Relaxed point defects in Zn2TiO4 (P4322)

Each is one defect in a periodic cell, named by the atoms that it adds and removes. Nearby atoms may have rearranged, and its site needn't be the most stable one. Unless it was free, the lattice is the bulk crystal's, which may come from another functional.

One interstitial Cl atom (ClO64Ti16Zn32, charge +2, atomic moments summing to 0.9 μB), loosely relaxed in r2SCAN:
113
Lattice="5.9994 5.9994 -8.38 5.9994 -5.9994 -8.38 -5.9994 5.9994 -8.38" pbc="T T T"
Zn 4.422 7.482 -21.959
Zn 5.975 4.562 -20.959
O 4.398 3.054 -20.874
O 4.376 5.82 -20.926
Ti 4.569 2.935 -19.018
O 3.102 4.344 -18.984
O 5.837 1.526 -18.88
O 5.827 4.363 -18.873
Zn 4.547 5.959 -18.799
O 3.061 1.563 -18.715
O 9.087 1.559 -18.728
O 3.096 7.549 -18.72
Zn 1.497 10.401 -17.871
Zn 1.52 4.442 -17.792
Zn 7.463 4.465 -17.779
O 4.597 2.722 -16.985
O 1.518 0.043 -16.783
O 4.363 0.084 -16.773
O 7.593 0.104 -16.757
Ti 2.892 1.253 -16.815
Zn 6.03 1.318 -16.77
Ti 8.982 1.43 -16.762
O 1.59 6.133 -16.774
Ti 2.939 7.477 -16.804
O 10.392 0.123 -16.74
O 1.473 2.802 -16.654
O 4.481 6.31 -16.721
O 7.6 2.879 -16.618
O 1.569 8.897 -16.628
Cl 3.869 3.806 -15.911
Zn 4.939 5.699 -14.956
O 2.845 1.533 -14.844
O 8.893 1.556 -14.799
O 2.898 7.606 -14.806
Zn 7.457 -0.032 -14.67
O 6.129 1.57 -14.667
Ti 1.274 2.933 -14.688
Ti 7.433 2.95 -14.663
O 0.087 4.383 -14.677
Zn 1.401 6.022 -14.666
O 0.143 7.571 -14.679
O 0.124 10.392 -14.657
Zn 1.43 -0.035 -14.643
O 0.076 1.519 -14.646
O 2.706 4.481 -14.552
O 6.344 4.467 -14.586
Ti 1.436 9.006 -14.636
O 2.882 -1.59 -14.504
Zn 4.438 1.505 -13.656
Zn -1.511 7.46 -13.65
O 4.423 5.791 -12.905
O 1.589 3.077 -12.742
O 7.622 3.054 -12.694
O 1.58 9.083 -12.697
Zn 5.965 -1.428 -12.562
Ti 8.954 -1.429 -12.566
O 7.556 -0.164 -12.559
O 1.548 -0.14 -12.562
Ti -2.971 4.513 -12.584
Zn -0.001 4.548 -12.575
O -1.573 5.836 -12.572
O 1.59 5.848 -12.586
Ti 2.96 -1.398 -12.519
O 4.373 -0.117 -12.543
O 4.38 3.092 -12.467
Ti 2.972 4.516 -12.539
Zn 6.075 4.526 -12.516
O 4.403 -2.824 -12.401
O -1.567 3.069 -12.432
Zn 1.49 1.52 -11.539
Zn 7.53 1.497 -11.526
Zn 1.513 7.497 -11.524
O 3.06 -1.596 -10.586
O -2.9 4.374 -10.613
O 3.099 4.476 -10.647
O 5.796 -4.459 -10.529
Ti 4.559 -2.995 -10.45
O 5.846 -1.601 -10.453
Zn 4.534 -0.016 -10.462
O -0.155 1.563 -10.5
O 5.855 1.588 -10.487
Ti -1.421 2.999 -10.48
Ti 4.573 2.955 -10.504
O -0.119 4.385 -10.489
O 5.829 4.418 -10.513
Zn -1.469 5.951 -10.495
O 3.07 1.633 -10.359
Zn 4.513 5.969 -10.426
Zn 1.526 4.469 -9.433
O 4.402 2.916 -8.551
O 4.398 -3.119 -8.524
Zn 0.058 1.577 -8.462
O -1.605 2.946 -8.543
Zn 5.944 -4.593 -8.409
O 1.595 0.155 -8.394
O 4.398 0.154 -8.4
Ti 2.984 1.451 -8.413
Zn 5.977 1.452 -8.372
O 1.58 2.913 -8.234
Zn 4.467 -1.524 -7.386
Zn -1.545 4.452 -7.306
Zn 4.456 4.458 -7.318
O 2.914 1.603 -6.434
Zn 1.707 -0.006 -6.265
O 0.105 1.525 -6.271
O 0.121 4.385 -6.27
Ti 1.399 2.975 -6.243
O 2.983 -1.639 -6.136
O 2.875 4.383 -6.134
Zn -1.612 1.691 -5.149
O 1.565 3.069 -4.321
O 1.645 -0.163 -4.166
Zn 1.486 1.49 -3.149

One interstitial Cu atom (CuO64Ti16Zn32, charge +1), relaxed in r2SCAN:
113
Lattice="5.9994 5.9994 -8.38 5.9994 -5.9994 -8.38 -5.9994 5.9994 -8.38" pbc="T T T"
Zn 4.476 7.508 -21.994
Zn 6.013 4.531 -20.978
Ti 3.028 4.567 -20.982
O 4.441 5.842 -20.971
O 4.445 3.073 -20.84
O 3.182 4.402 -19.032
O 5.871 1.553 -18.859
Ti 4.62 2.979 -18.889
O 5.896 4.384 -18.875
Zn 4.588 5.983 -18.866
O 3.099 1.588 -18.723
O 9.092 1.592 -18.714
O 3.102 7.585 -18.721
Zn 1.645 4.266 -17.944
O 4.417 2.895 -16.915
O 1.594 0.145 -16.757
O 4.417 0.126 -16.764
O 7.582 0.128 -16.757
O 10.406 0.148 -16.763
Ti 3.025 1.417 -16.773
Zn 6 1.446 -16.76
O 1.797 5.986 -16.8
O 4.476 6.143 -16.771
Ti 3.054 7.405 -16.782
Ti 8.975 1.42 -16.744
O 1.589 2.865 -16.624
O 7.583 2.898 -16.606
O 1.695 8.949 -16.63
Zn 4.47 4.474 -15.736
O 2.907 1.586 -14.804
O 8.898 1.586 -14.795
O 2.916 7.566 -14.802
Zn 1.464 -0.009 -14.677
O 0.141 1.582 -14.66
O 6.129 1.557 -14.664
Ti 1.439 2.972 -14.671
O 0.138 4.403 -14.676
O 0.165 7.617 -14.707
O 0.176 10.384 -14.701
Zn 7.45 -0.009 -14.649
Ti 7.384 2.982 -14.634
O 6.106 4.386 -14.646
Zn 1.473 6.028 -14.63
Ti 1.52 9.007 -14.616
O 8.901 -1.586 -14.527
O 2.902 4.406 -14.527
Zn 4.471 1.509 -13.632
Zn -1.503 7.501 -13.647
Zn 4.483 7.506 -13.592
O 7.608 -2.908 -12.69
O 1.584 3.089 -12.717
O 7.553 3.074 -12.681
O 1.617 9.075 -12.702
Zn 6.019 -1.471 -12.55
Ti 3.023 -1.431 -12.553
O 1.601 -0.16 -12.589
O 4.43 -0.145 -12.575
Zn -0.02 4.529 -12.584
Ti 2.975 4.575 -12.597
O -1.607 5.843 -12.595
O 4.401 5.842 -12.55
O 1.569 5.855 -12.576
O 7.605 -0.156 -12.542
Zn 5.986 4.529 -12.542
O 4.419 -2.908 -12.421
O -1.611 3.09 -12.449
O 4.385 3.078 -12.435
Zn 1.509 1.505 -11.549
Zn 7.496 1.503 -11.489
Zn 1.531 7.5 -11.51
O 3.1 -1.586 -10.614
O -2.903 4.413 -10.612
O 3.055 4.401 -10.625
O 5.859 -4.412 -10.479
Ti 4.559 -3.02 -10.463
O 5.863 -1.59 -10.451
Zn 4.496 0.049 -10.54
O -0.145 1.585 -10.513
Ti -1.424 2.982 -10.501
Ti 4.477 3.019 -10.519
O -0.148 4.402 -10.494
Zn -1.454 5.988 -10.491
Zn 4.535 5.996 -10.465
O 5.828 1.619 -10.427
O 5.824 4.388 -10.436
O 3.075 1.573 -10.339
Zn -4.472 4.526 -9.452
Zn 1.533 -1.522 -9.405
Zn 1.493 4.466 -9.415
O 4.408 -3.128 -8.512
O -1.563 2.891 -8.53
O 4.298 2.956 -8.507
Zn 6 -4.564 -8.381
Cu 5.995 -0.257 -8.435
O 1.519 0.146 -8.368
Ti 2.939 1.413 -8.357
Zn -0.003 1.485 -8.379
Zn 5.991 2.049 -8.369
O 4.195 -0.006 -8.341
O 1.556 2.894 -8.23
Zn -1.492 4.463 -7.346
Zn 4.472 4.53 -7.305
Zn 4.375 -1.706 -7.201
O 2.893 1.585 -6.416
Zn 1.411 -0.014 -6.274
Ti 1.42 2.982 -6.26
O 0.148 4.404 -6.266
O 0.139 1.587 -6.248
O 2.826 -1.6 -6.111
O -3.056 4.395 -6.138
Ti 2.972 -1.435 -4.162
O 1.559 -0.159 -4.17
Zn 1.522 1.506 -3.147

One interstitial Cu atom (CuO64Ti16Zn32, charge +3), loosely relaxed in r2SCAN:
113
Lattice="5.9994 5.9994 -8.38 5.9994 -5.9994 -8.38 -5.9994 5.9994 -8.38" pbc="T T T"
Zn 5.975 4.542 -20.985
O 4.393 5.834 -21.024
O 4.403 3.062 -20.86
O 3.055 4.393 -19.059
Ti 4.559 2.97 -18.958
O 5.812 4.406 -18.893
Zn 4.542 5.99 -18.946
O 5.841 1.591 -18.797
O 3.097 1.578 -18.721
O 9.076 1.564 -18.732
O 3.131 7.492 -18.689
Zn 1.299 4.501 -18.149
Zn 7.443 4.455 -17.797
O 4.345 3.009 -16.915
O 10.396 0.135 -16.761
O 1.569 0.189 -16.798
O 7.563 0.155 -16.753
Ti 3.021 1.411 -16.778
Ti 2.995 7.541 -16.767
O 4.426 0.167 -16.74
Ti 8.987 1.418 -16.743
Zn 6.002 1.512 -16.739
O 1.775 3.116 -16.659
Cu 3.163 4.461 -16.675
O 1.815 5.865 -16.745
O 4.378 5.947 -16.652
O 1.572 8.79 -16.68
O 7.596 2.899 -16.6
O 0.157 1.612 -14.751
O 2.88 1.593 -14.827
O 8.918 1.568 -14.805
Zn 4.656 5.232 -14.824
O 2.891 7.533 -14.803
Zn 1.443 -0.024 -14.708
Zn 7.411 -0.025 -14.69
O 6.139 1.597 -14.663
O 0.134 7.532 -14.697
O 0.14 10.369 -14.724
Ti 1.446 2.985 -14.58
Ti 7.477 2.955 -14.632
O 0.165 4.39 -14.646
Zn 1.431 5.993 -14.604
Ti 1.412 8.974 -14.603
O 6.299 4.422 -14.526
O 2.906 4.411 -14.443
Zn -1.494 1.509 -13.657
Zn 4.462 1.563 -13.643
Zn -1.522 7.457 -13.625
O 7.662 3.036 -12.66
O 1.592 3.059 -12.669
O 4.442 5.803 -12.69
O 1.535 9.056 -12.723
Ti 2.974 -1.397 -12.581
Zn 5.931 -1.44 -12.643
Ti 8.975 -1.441 -12.65
O 7.558 -0.174 -12.596
O 1.535 -0.148 -12.625
O 4.342 -0.118 -12.617
Zn -0.006 4.553 -12.559
O 4.345 -2.886 -12.457
Ti -2.98 4.536 -12.548
O -1.562 5.832 -12.517
O 1.581 5.839 -12.509
O -1.521 3.04 -12.407
O 4.415 3.085 -12.391
Ti 2.963 4.536 -12.449
Zn 6.101 4.473 -12.441
Zn 1.513 1.456 -11.494
Zn 7.545 1.461 -11.507
Zn 1.484 7.509 -11.496
O 3.003 -1.611 -10.65
O 5.685 -1.555 -10.61
O -2.866 4.331 -10.557
O 3.117 4.43 -10.566
O 5.834 -4.391 -10.481
Ti 4.452 -3.037 -10.501
Zn 4.449 0.007 -10.489
Ti 4.601 2.941 -10.462
Ti -1.384 2.98 -10.513
Zn 4.569 5.986 -10.466
O -0.135 1.522 -10.43
O 5.887 1.548 -10.428
O -0.126 4.369 -10.422
O 5.86 4.399 -10.432
Zn -1.448 5.968 -10.447
O 3.097 1.578 -10.339
Zn -4.469 4.473 -9.418
Zn 1.532 4.47 -9.369
O 4.411 -3.101 -8.544
O -1.572 2.802 -8.463
O 4.393 2.876 -8.512
Zn 5.956 -4.565 -8.402
O 1.599 0.107 -8.375
O 4.433 0.126 -8.377
Zn 0.04 1.417 -8.398
Ti 2.992 1.409 -8.37
Zn 5.945 1.469 -8.341
O 1.582 2.859 -8.24
Zn 4.456 4.462 -7.353
Zn 4.517 -1.545 -7.34
Zn -1.532 4.467 -7.336
O 2.9 1.557 -6.413
O 0.115 1.493 -6.308
Ti 1.397 2.946 -6.275
O 0.117 4.366 -6.305
Zn 1.6 -0.025 -6.248
O -3.132 4.36 -6.188
O 2.863 4.374 -6.191
O 2.988 -1.632 -6.096
Zn -1.54 1.598 -5.21
O 1.561 3.063 -4.35
O 1.646 -0.176 -4.119
Zn 1.51 1.513 -3.132

One interstitial Cu atom (CuO64Ti16Zn32, charge +2, atomic moments summing to 1 μB), loosely relaxed in r2SCAN:
113
Lattice="5.9994 5.9994 -8.38 5.9994 -5.9994 -8.38 -5.9994 5.9994 -8.38" pbc="T T T"
Zn 4.497 7.5 -22.01
Zn 5.969 4.54 -20.971
O 4.386 5.832 -20.99
O 4.396 3.069 -20.84
O 3.048 4.389 -19.024
Ti 4.572 2.947 -18.914
O 5.812 4.399 -18.875
Zn 4.546 5.983 -18.906
O 5.85 1.567 -18.833
O 3.086 1.561 -18.73
O 9.075 1.561 -18.731
O 3.128 7.505 -18.699
Zn 1.299 4.498 -18.058
Zn 7.452 4.459 -17.791
O 4.377 2.914 -16.937
O 4.419 0.137 -16.75
O 7.571 0.146 -16.751
O 10.405 0.134 -16.761
O 1.566 0.166 -16.788
Ti 3.023 1.4 -16.78
O 1.714 5.98 -16.761
Ti 2.979 7.524 -16.774
Ti 8.994 1.406 -16.741
Zn 5.996 1.498 -16.736
Zn -0.003 7.399 -16.732
O 1.577 8.83 -16.66
O 7.598 2.895 -16.602
O 1.695 3.038 -16.649
Cu 3.216 4.438 -16.65
O 4.398 6.038 -16.646
O 2.886 1.588 -14.826
O 8.922 1.567 -14.802
Zn 4.66 5.272 -14.839
O 2.892 7.558 -14.798
Zn 1.441 -0.023 -14.703
Zn 7.427 -0.027 -14.682
O 0.145 1.598 -14.722
O 6.146 1.589 -14.653
O 0.154 4.39 -14.658
O 0.133 7.545 -14.683
O 0.134 10.379 -14.702
Ti 1.424 2.975 -14.638
Ti 7.471 2.956 -14.643
Zn 1.431 5.993 -14.62
Ti 1.408 8.977 -14.616
O 2.898 4.421 -14.485
O 6.288 4.421 -14.547
Zn 4.464 1.554 -13.641
Zn -1.521 7.475 -13.611
O 7.652 3.038 -12.669
O 1.601 3.065 -12.695
O 4.438 5.805 -12.716
O 1.542 9.065 -12.719
Ti 8.976 -1.455 -12.61
Ti 2.967 -1.399 -12.58
Zn 5.937 -1.44 -12.63
O 7.557 -0.177 -12.589
O 1.535 -0.146 -12.609
O 4.346 -0.118 -12.601
Ti -2.976 4.527 -12.551
Zn -0.004 4.54 -12.57
O 4.35 -2.879 -12.451
Ti 2.961 4.517 -12.476
Zn 6.092 4.482 -12.458
O -1.564 5.829 -12.534
O 1.586 5.832 -12.529
O -1.532 3.048 -12.407
O 4.417 3.086 -12.402
Zn 1.515 1.479 -11.508
Zn 7.544 1.462 -11.515
Zn 1.495 7.5 -11.516
O 3.008 -1.611 -10.64
O 5.705 -1.564 -10.591
O -2.874 4.341 -10.573
O 3.115 4.435 -10.586
O 5.824 -4.403 -10.502
Ti 4.46 -3.035 -10.498
Zn 4.453 0.004 -10.487
Ti 4.605 2.944 -10.455
Ti -1.384 2.981 -10.489
Zn -1.454 5.964 -10.458
Zn 4.557 5.984 -10.473
O -0.131 1.533 -10.443
O 5.883 1.552 -10.443
O -0.12 4.373 -10.439
O 5.858 4.405 -10.446
O 3.096 1.59 -10.342
Zn -4.47 4.473 -9.419
Zn 1.535 4.469 -9.38
O 4.413 -3.108 -8.545
O -1.579 2.836 -8.486
O 4.41 2.877 -8.517
Zn 5.984 -4.549 -8.412
O 1.609 0.115 -8.375
O 4.424 0.123 -8.384
Zn 0.028 1.405 -8.392
Ti 3 1.418 -8.37
O 1.59 2.871 -8.238
Zn 4.5 -1.546 -7.348
Zn -1.535 4.459 -7.335
Zn 4.459 4.459 -7.347
O 2.908 1.565 -6.413
O 0.129 1.509 -6.292
Ti 1.405 2.962 -6.278
O 0.118 4.372 -6.299
Zn 1.599 -0.019 -6.248
O -3.128 4.376 -6.172
O 2.873 4.378 -6.172
O 2.978 -1.633 -6.107
Zn -1.536 1.612 -5.211
O 1.563 3.066 -4.342
O 1.643 -0.178 -4.134
Zn 1.507 1.506 -3.14

One interstitial Li atom (LiO160Ti40Zn80, charge +1), relaxed in r2SCAN:
281
Lattice="5.9994 11.9988 -8.38 5.9994 11.9988 8.38 11.9988 -5.9994 -8.38" pbc="T T T"
O 18.135 7.606 -14.672
Zn 16.474 7.523 -13.607
O 13.549 9.082 -12.675
O 19.546 9.118 -12.731
Ti 14.997 4.568 -12.568
O 13.582 5.85 -12.562
O 16.41 5.859 -12.571
Zn 17.963 10.552 -12.603
O 16.407 3.098 -12.436
O 16.386 9.111 -12.434
Zn 13.513 1.509 -11.527
Zn 13.507 7.503 -11.501
O 15.093 4.406 -10.612
O 15.078 10.407 -10.577
O 11.849 4.405 -10.466
Zn 10.539 5.996 -10.467
Zn 16.539 5.997 -10.476
O 11.845 7.584 -10.463
O 17.855 7.587 -10.487
Ti 10.556 8.996 -10.466
Ti 16.577 8.992 -10.474
O 11.84 10.409 -10.455
O 17.845 10.414 -10.48
Zn 16.548 12.003 -10.472
O 15.097 1.583 -10.349
O 15.094 7.589 -10.334
O 21.092 13.595 -10.337
Zn 13.748 -1.606 -9.582
Zn 13.519 4.489 -9.43
Zn 13.494 10.485 -9.401
Zn 19.506 10.484 -9.427
O 10.4 2.899 -8.508
O 16.398 2.89 -8.524
O 10.406 8.905 -8.509
O 16.414 8.901 -8.517
O 16.409 14.908 -8.513
O 22.403 14.909 -8.515
Zn 11.994 -4.536 -8.373
Li 11.996 -0.986 -8.378
O 13.557 0.099 -8.428
Ti 14.995 1.409 -8.41
Zn 12.004 1.595 -8.383
O 10.411 6.145 -8.376
O 13.589 6.146 -8.377
O 16.413 6.14 -8.381
Ti 8.997 7.431 -8.377
Ti 15.004 7.43 -8.377
Zn 11.997 7.456 -8.373
Zn 17.997 7.451 -8.383
O 13.585 12.149 -8.369
O 16.412 12.144 -8.373
O 19.583 12.146 -8.383
O 7.587 12.162 -8.386
O 10.408 12.153 -8.376
Ti 15.005 13.432 -8.373
Ti 20.994 13.432 -8.38
Zn 12.001 13.462 -8.371
Zn 17.997 13.459 -8.377
O 10.439 0.093 -8.331
O 13.604 2.905 -8.251
O 7.592 8.909 -8.245
O 13.592 8.904 -8.231
O 19.587 14.908 -8.241
Zn 10.485 4.486 -7.332
Zn 16.476 4.472 -7.343
Zn 10.487 10.483 -7.329
Zn 16.489 10.478 -7.334
Zn 16.478 16.485 -7.329
Zn 22.474 16.484 -7.329
Zn 10.253 -1.618 -7.166
O 12.103 -1.562 -6.405
O 8.908 1.58 -6.417
O 14.906 1.578 -6.44
O 8.907 7.597 -6.422
O 14.913 7.594 -6.417
O 8.896 13.618 -6.439
O 14.903 13.59 -6.415
O 20.9 13.59 -6.424
Ti 13.434 -2.994 -6.296
Zn 13.481 0.031 -6.261
O 12.151 1.595 -6.29
Ti 7.443 3.002 -6.299
Ti 13.451 3.008 -6.274
O 6.16 4.41 -6.31
O 12.153 4.408 -6.293
Zn 7.468 6.006 -6.289
Zn 13.46 6 -6.283
O 6.153 7.596 -6.294
O 12.149 7.59 -6.275
O 18.138 7.586 -6.279
Ti 7.433 9.01 -6.29
Ti 13.434 8.997 -6.276
Ti 19.417 8.99 -6.292
O 6.145 10.422 -6.292
O 12.15 10.414 -6.278
O 18.15 10.412 -6.283
Zn 7.456 12.009 -6.293
Zn 13.457 12.004 -6.279
Zn 19.447 12.002 -6.287
O 12.138 13.589 -6.281
O 18.142 13.585 -6.281
Ti 13.428 14.999 -6.282
Ti 19.426 14.998 -6.285
O 12.135 16.41 -6.281
O 18.138 16.408 -6.281
Zn 19.45 17.994 -6.276
O 8.913 4.404 -6.153
O 8.906 10.421 -6.152
O 8.759 -1.562 -6.078
O 14.912 4.408 -6.143
O 14.918 10.408 -6.141
O 14.9 16.41 -6.142
O 20.899 16.412 -6.145
Zn 4.49 7.538 -5.259
Zn 10.49 1.511 -5.236
Zn 10.481 7.522 -5.236
Zn 16.481 7.532 -5.224
Zn 10.471 13.521 -5.244
Zn 16.482 13.514 -5.239
O 7.606 3.092 -4.339
O 13.596 3.092 -4.327
O 7.591 9.104 -4.332
O 13.612 9.094 -4.317
O 13.585 15.092 -4.324
O 19.587 15.09 -4.326
Zn 5.965 -1.464 -4.172
O 10.379 -0.156 -4.196
O 7.541 -0.137 -4.153
O 13.558 -0.145 -4.189
Zn 6.032 4.542 -4.21
Zn 12.004 4.541 -4.191
Ti 9.014 4.57 -4.199
Ti 15.004 4.578 -4.181
O 4.457 5.865 -4.237
O 7.605 5.861 -4.2
O 10.423 5.855 -4.197
O 13.588 5.858 -4.187
O 16.408 5.87 -4.178
Zn 12.004 10.549 -4.188
Zn 18.029 10.541 -4.165
Zn 6.001 10.551 -4.195
Ti 8.999 10.574 -4.195
Ti 15.005 10.571 -4.198
O 16.439 11.847 -4.191
O 19.612 11.839 -4.186
O 7.589 11.867 -4.2
O 10.413 11.86 -4.196
O 13.601 11.858 -4.183
Zn 11.99 16.544 -4.191
Zn 17.994 16.535 -4.185
Ti 8.99 16.579 -4.179
Ti 14.986 16.571 -4.191
O 16.405 17.847 -4.177
O 10.396 17.862 -4.193
O 13.579 17.857 -4.186
Ti 8.931 -1.424 -4.111
O 4.446 3.085 -4.083
O 10.419 3.091 -4.053
O 16.406 3.101 -4.05
O 10.41 9.1 -4.055
O 10.385 15.098 -4.061
O 16.451 9.111 -4.024
O 16.4 15.087 -4.049
Zn 7.53 7.524 -3.154
Zn 7.515 13.531 -3.159
Zn 7.538 1.535 -3.139
Zn 13.518 1.519 -3.136
Zn 13.523 7.516 -3.134
Zn 13.523 13.519 -3.134
Zn 13.514 19.521 -3.14
O 3.234 4.444 -2.303
O 9.107 4.409 -2.24
O 15.093 4.419 -2.229
O 9.094 10.413 -2.237
O 15.112 10.419 -2.227
O 9.08 16.411 -2.236
O 15.083 16.398 -2.229
Zn 4.535 -0.001 -2.094
O 5.878 1.565 -2.093
O 11.857 1.587 -2.094
Ti 4.641 2.991 -2.125
Ti 10.577 3.004 -2.09
O 5.911 4.404 -2.116
O 11.861 4.415 -2.092
Zn 4.606 6.011 -2.126
Zn 10.546 6.001 -2.098
Zn 16.544 6.009 -2.081
O 5.867 7.594 -2.102
O 11.858 7.59 -2.095
O 17.858 7.603 -2.081
Ti 4.57 9.004 -2.102
Ti 10.567 9.001 -2.099
Ti 16.565 9.007 -2.075
O 5.855 10.411 -2.094
O 11.86 10.413 -2.098
Zn 10.538 12 -2.1
Zn 16.525 12.028 -2.127
O 11.851 13.589 -2.104
O 17.851 13.591 -2.091
Ti 10.561 14.998 -2.102
Ti 16.546 15.005 -2.102
O 11.847 16.412 -2.099
Zn 10.542 18.003 -2.095
O 11.853 19.591 -2.096
Ti 10.569 21.002 -2.089
O 3.101 1.62 -1.97
O 9.103 1.592 -1.951
O 9.096 7.591 -1.961
O 17.892 10.432 -1.969
O 9.085 13.596 -1.966
O 15.086 19.588 -1.953
O 15.098 7.614 -1.938
O 15.098 13.568 -1.942
Zn 7.52 10.478 -1.05
Zn 7.549 4.483 -1.04
Zn 13.52 4.482 -1.043
Zn 13.52 10.472 -1.048
Zn 13.508 16.473 -1.042
Zn 13.512 22.486 -1.041
O 4.417 2.919 -0.161
O 10.403 8.906 -0.142
O 16.403 8.935 -0.103
O 10.406 14.903 -0.149
Ti 3.007 1.441 -0.025
O 4.407 6.132 -0.016
O 7.582 6.146 -0.001
O 10.405 6.143 -0.002
O 13.582 6.148 0.007
O 16.403 6.158 0.013
Ti 8.995 7.433 -0.003
Ti 14.983 7.433 0.024
Zn 5.997 7.457 -0.001
Zn 11.989 7.453 -0.002
O 7.583 12.142 -0.005
O 10.408 12.147 -0.007
O 13.59 12.13 0.009
Ti 8.993 13.431 -0.006
Ti 15.013 13.396 0.028
Zn 12.004 13.455 -0.012
O 10.413 18.149 -0.005
O 13.586 18.141 -0.003
Zn 12.002 19.459 -0.003
O 1.592 2.941 0.108
O 7.594 2.908 0.144
O 7.586 8.906 0.137
O 7.584 14.904 0.134
O 13.603 14.885 0.128
O 13.573 8.912 0.165
Zn 4.475 4.48 1.048
Zn 10.447 10.483 1.037
Zn 10.499 16.482 1.022
O 8.894 7.59 1.956
O 14.889 7.616 1.974
O 8.9 13.587 1.951
Zn 7.449 6 2.093
O 6.135 7.585 2.091
O 12.108 7.558 2.106
Ti 7.42 9 2.094
Ti 13.351 8.982 2.128
O 6.133 10.41 2.092
O 12.084 10.399 2.115
Zn 7.45 11.994 2.091
Zn 13.391 12.005 2.116
O 12.14 13.591 2.084
O 2.885 4.425 2.23
O 8.888 10.41 2.237
O 8.916 16.405 2.197
Zn 4.478 7.527 3.139
Zn 10.478 13.503 3.128
Zn 10.447 7.51 3.16
O 7.578 9.094 4.053
O 7.611 15.109 4.05
Ti 9.063 16.576 4.111
Zn 5.991 10.547 4.19
Ti 8.982 10.566 4.198
O 7.574 11.86 4.193
O 10.391 11.857 4.195
O 10.387 9.087 4.338
Zn 7.517 13.525 5.228
O 9.084 10.414 6.153
O 5.85 10.421 6.294

One interstitial Mg atom (MgO64Ti16Zn32, charge +2), relaxed in r2SCAN:
113
Lattice="5.9994 5.9994 -8.38 5.9994 -5.9994 -8.38 -5.9994 5.9994 -8.38" pbc="T T T"
Zn 4.486 7.483 -21.997
Zn 5.959 4.532 -20.964
O 4.369 5.819 -20.958
O 4.375 3.062 -20.805
O 5.878 1.528 -18.854
Ti 4.611 2.901 -18.886
O 3.075 4.4 -18.868
O 5.818 4.383 -18.865
Zn 4.564 5.989 -18.896
O 3.096 1.536 -18.737
O 9.069 1.557 -18.73
O 3.134 7.519 -18.701
Zn 1.249 4.502 -18.026
Zn 7.448 4.462 -17.773
Zn 1.531 10.466 -17.81
O 4.403 2.836 -16.937
O 1.555 0.15 -16.797
O 4.417 0.094 -16.765
O 10.401 0.125 -16.765
Ti 3.031 1.365 -16.786
O 1.691 6.012 -16.784
Zn 0.019 7.371 -16.756
Ti 2.981 7.521 -16.785
O 7.576 0.127 -16.735
Ti 8.992 1.392 -16.729
Zn 5.995 1.461 -16.724
O 1.678 3.023 -16.665
O 1.578 8.845 -16.656
O 7.596 2.885 -16.598
Mg 3.27 4.412 -16.64
O 4.403 6.073 -16.627
O 8.918 1.55 -14.796
O 2.878 1.57 -14.842
Zn 4.726 5.446 -14.791
O 2.89 7.575 -14.8
Zn 1.432 -0.027 -14.712
O 0.128 1.592 -14.728
Ti 1.404 2.962 -14.697
Ti 7.452 2.954 -14.652
O 0.16 4.394 -14.68
O 0.127 7.549 -14.691
O 0.12 10.384 -14.689
Zn 7.45 -0.037 -14.64
O 6.154 1.562 -14.638
O 2.957 4.424 -14.612
O 6.282 4.413 -14.56
Zn 1.448 5.993 -14.647
Ti 1.393 8.979 -14.628
O 8.873 -1.619 -14.491
Zn 4.453 1.556 -13.656
Zn -1.516 7.479 -13.603
O 7.656 3.035 -12.672
O 1.63 3.07 -12.747
O 4.445 5.824 -12.746
O 1.535 9.065 -12.721
Ti 2.942 -1.39 -12.579
Zn 5.923 -1.419 -12.612
O 1.515 -0.14 -12.611
O 4.324 -0.105 -12.6
Ti -2.961 4.511 -12.562
Zn 0.018 4.538 -12.589
O -1.553 5.819 -12.552
O 1.613 5.822 -12.584
Ti 8.963 -1.479 -12.534
O 7.558 -0.194 -12.521
Ti 2.987 4.492 -12.542
Zn 6.105 4.464 -12.457
O 4.343 -2.845 -12.44
O -1.523 3.045 -12.417
O 4.429 3.094 -12.422
Zn 1.51 1.496 -11.535
Zn 7.541 1.474 -11.502
Zn 1.515 7.477 -11.548
O 2.99 -1.605 -10.634
O 5.673 -1.544 -10.578
O -2.871 4.337 -10.585
O 3.105 4.447 -10.637
O 5.807 -4.395 -10.518
Ti 4.436 -3.024 -10.485
Zn 4.427 0.029 -10.505
O -0.122 1.536 -10.451
O 5.866 1.573 -10.453
Ti -1.377 2.984 -10.489
O -0.097 4.366 -10.469
O 5.852 4.415 -10.452
Zn -1.451 5.941 -10.473
Zn 4.545 5.99 -10.49
Ti 4.593 2.968 -10.446
O 3.076 1.612 -10.342
Zn 1.544 4.468 -9.394
O 4.405 -3.107 -8.543
O -1.578 2.856 -8.499
O 4.392 2.903 -8.522
Zn 5.991 -4.552 -8.443
O 1.607 0.128 -8.364
O 4.411 0.14 -8.389
Zn 0.021 1.417 -8.39
Ti 2.994 1.435 -8.37
O 1.585 2.89 -8.211
Zn 4.496 -1.536 -7.357
Zn -1.535 4.447 -7.319
Zn 4.441 4.466 -7.318
O 2.908 1.578 -6.405
O 0.122 1.505 -6.267
O 0.117 4.37 -6.268
Zn 1.625 -0.024 -6.245
Ti 1.408 2.963 -6.25
O -3.134 4.382 -6.166
O 2.978 -1.642 -6.118
Zn -1.561 1.669 -5.195
O 1.562 3.066 -4.303
O 1.65 -0.189 -4.142
Zn 1.502 1.484 -3.129
